Relaxed surfaces of YAlB4 (P6/mmm)

Miller indices refer to the conventional cell with roughly a = 3.2 Å, c = 7.1 Å. A slab's termination, or an adsorbate's site, needn't be the most stable one. Unless it was free, the lattice is the bulk crystal's, which may come from another functional.

A (0001) slab (4 Al, 16 B and 4 Y atoms), relaxed in r2SCAN:
24
Lattice="3.1194 0 0 0 5.403 0 0 0 29.6795" pbc="T T F"
Y 0 0 7.815
B 1.56 0.937 9.675
B 0 1.812 9.668
B 0 3.591 9.668
B 1.56 4.466 9.675
Al 1.56 2.702 11.223
Al 0 0 11.257
B 1.56 0.894 12.848
B 0 1.793 12.816
B 0 3.61 12.816
B 1.56 4.509 12.848
Y 1.56 2.702 14.826
Y 0 0 14.854
B 0 1.808 16.832
B 0 3.595 16.832
B 1.56 0.908 16.863
B 1.56 4.495 16.863
Al 1.56 2.702 18.422
Al 0 0 18.456
B 1.56 0.89 20.011
B 0 1.765 20.004
B 0 3.638 20.004
B 1.56 4.513 20.011
Y 1.56 2.702 21.864

A (0001) slab (2 Al, 8 B and 2 Y atoms), relaxed in r2SCAN with the first 4 atoms held:
12
Lattice="3.1194 0 0 -1.5597 2.7015 0 0 0 27.6658" pbc="T T F"
Al 0 0 11.245
B 1.56 0.901 12.826
B 0 1.801 12.826
Y 0 0 14.84
Y 0 0 7.678
B 1.56 0.901 9.643
B 0 1.801 9.643
B 1.56 0.901 16.824
B 0 1.801 16.824
Al 0 0 18.443
B 1.56 0.901 19.901
B 0 1.801 19.901

A (10-12) slab (5 Al, 20 B and 5 Y atoms), relaxed in r2SCAN:
30
Lattice="3.1194 0 0 0 8.9936 0 0 0 24.9184" pbc="T T F"
B 1.56 3.639 7.845
Y 0 5.808 7.851
B 0 8.602 8.118
Al 1.56 1.277 8.228
B 0 3.128 8.372
B 1.56 7.973 8.578
B 0 1.989 9.878
B 1.56 6.762 9.966
Y 1.56 4.179 10.315
Al 0 8.57 10.366
B 1.56 1.463 10.575
B 0 6.272 10.688
B 1.56 0.318 11.982
B 0 5.217 12.197
Y 0 2.502 12.459
Al 1.56 6.999 12.459
B 0 8.78 12.721
B 1.56 4.685 12.936
B 0 7.725 14.23
B 1.56 3.54 14.343
Y 1.56 0.824 14.604
Al 0 5.427 14.552
B 0 3.015 15.041
B 1.56 7.235 14.952
B 1.56 6.024 16.341
B 0 1.875 16.546
Al 1.56 3.727 16.691
B 0 5.395 16.8
B 1.56 1.365 17.074
Y 0 8.189 17.067

A (11-24) slab (9 Al, 36 B and 9 Y atoms), relaxed in r2SCAN:
54
Lattice="5.403 0 0 0 9.5192 0 0 0 25.0077" pbc="T T F"
Y 0 5.629 7.575
B 0.789 2.743 7.811
B 4.614 2.743 7.811
Al 0 0.687 8.066
B 0.803 8.07 8.166
B 4.6 8.07 8.166
Y 2.702 4.352 8.722
B 1.834 1.837 8.855
B 3.569 1.837 8.855
Al 2.702 9.139 8.943
B 1.84 6.924 8.995
B 3.563 6.924 8.995
B 0.89 0.863 10.115
B 4.514 0.863 10.115
Y 0 3.468 10.153
B 0.899 5.929 10.155
B 4.504 5.929 10.155
Al 0 8.097 10.272
B 1.805 9.306 11.215
B 3.598 9.306 11.215
Y 2.702 2.388 11.305
Al 2.702 7.089 11.269
B 1.818 4.93 11.368
B 3.585 4.93 11.368
B 0.911 8.27 12.41
B 4.492 8.27 12.41
Y 0 1.341 12.504
Al 0 6.101 12.504
B 0.911 3.932 12.598
B 4.492 3.932 12.598
B 1.818 7.272 13.64
B 3.585 7.272 13.64
Y 2.702 0.295 13.702
Al 2.702 5.112 13.739
B 1.805 2.896 13.792
B 3.598 2.896 13.792
Al 0 4.105 14.736
B 0.89 1.82 14.892
B 4.514 1.82 14.892
B 0.899 6.273 14.853
B 4.504 6.273 14.853
Y 0 8.734 14.855
B 1.84 5.278 16.013
B 3.563 5.278 16.013
Al 2.702 3.063 16.065
B 1.834 0.845 16.153
B 3.569 0.845 16.153
Y 2.702 7.85 16.286
B 0.803 4.131 16.842
B 4.6 4.131 16.842
Al 0 1.995 16.942
B 0.789 9.459 17.197
B 4.614 9.459 17.197
Y 0 6.573 17.433

A (10-11) slab (10 Al, 40 B and 10 Y atoms), relaxed in r2SCAN:
60
Lattice="3.1194 0 0 0 15.3611 0 0 0 27.9444" pbc="T T F"
Y 0 15.251 7.623
B 0 4.933 7.973
B 1.56 13.289 8.108
B 1.56 4.959 8.369
B 0 12.941 8.8
Al 0 3.033 9.027
Al 1.56 11.2 9.038
B 1.56 1.414 9.335
B 0 9.61 9.296
Y 0 6.989 9.72
B 1.56 9.11 9.863
B 0 1.095 10.171
B 1.56 4.567 10.159
Y 1.56 14.387 10.389
B 0 12.232 10.546
B 0 4.265 10.972
B 1.56 11.909 11.371
Al 1.56 2.367 11.454
B 1.56 8.288 11.537
Al 0 10.117 11.554
B 0 0.536 11.893
Y 1.56 5.85 12.437
B 0 8.006 12.36
B 1.56 0.237 12.739
B 0 3.639 12.664
Y 0 13.404 12.934
B 1.56 11.215 13.032
B 1.56 3.327 13.513
B 0 10.903 13.883
Al 0 1.465 13.972
Al 1.56 9.145 13.972
B 0 7.388 14.061
B 1.56 14.963 14.432
B 1.56 7.076 14.912
Y 0 4.887 15.011
B 1.56 2.692 15.205
B 0 14.651 15.28
Y 1.56 12.441 15.507
B 0 10.285 15.585
B 0 2.394 16.051
Al 0 8.174 16.391
B 1.56 10.003 16.408
Al 1.56 0.562 16.491
B 1.56 6.381 16.573
B 0 14.025 16.972
B 0 6.058 17.398
Y 1.56 3.904 17.555
B 0 1.835 17.773
B 1.56 13.723 17.785
B 1.56 9.181 18.082
Y 0 11.302 18.224
B 1.56 1.515 18.61
B 0 8.681 18.648
Al 1.56 7.091 18.907
Al 0 15.257 18.917
B 0 5.349 19.145
B 1.56 13.331 19.575
B 1.56 5.002 19.836
B 0 13.357 19.971
Y 0 3.04 20.322
